Relaxed crystal structures

Zr5Pb3As (P63/mcm), relaxed in r2SCAN:
{"group": "P6_3/mcm", "cell": {"a": 8.752, "c": 6.037}, "sites": [["Zr", "4d", "1/3", "2/3", 0], ["Zr", "6g", 0.2574, 0, 0.25], ["Pb", "6g", 0.6044, 0, 0.25], ["As", "2b", 0, 0, 0]]}

Zr2Co2Pb (P4/mbm), relaxed in r2SCAN:
{"group": "P4/mbm", "cell": {"a": 7.237, "c": 3.422}, "sites": [["Zr", "4h", 0.1717, 0.6717, 0.5], ["Co", "4g", 0.3828, 0.8828, 0], ["Pb", "2a", 0, 0, 0]]}

MgZr6Pb (P-6m2), relaxed in r2SCAN:
{"group": "P-6m2", "cell": {"a": 6.356, "c": 5.203}, "sites": [["Mg", "1a", 0, 0, 0], ["Zr", "3j", 0.4979, 0.5021, 0], ["Zr", "3k", 0.8335, 0.1665, 0.5], ["Pb", "1d", "1/3", "2/3", 0.5]]}

YZrPb (P4/nmm), relaxed in r2SCAN:
{"group": "P4/nmm", "origin": 2, "cell": {"a": 4.404, "c": 8.327}, "sites": [["Y", "2c", 0.25, 0.25, 0.3372], ["Zr", "2a", 0.75, 0.25, 0], ["Pb", "2c", 0.25, 0.25, 0.7281]]}
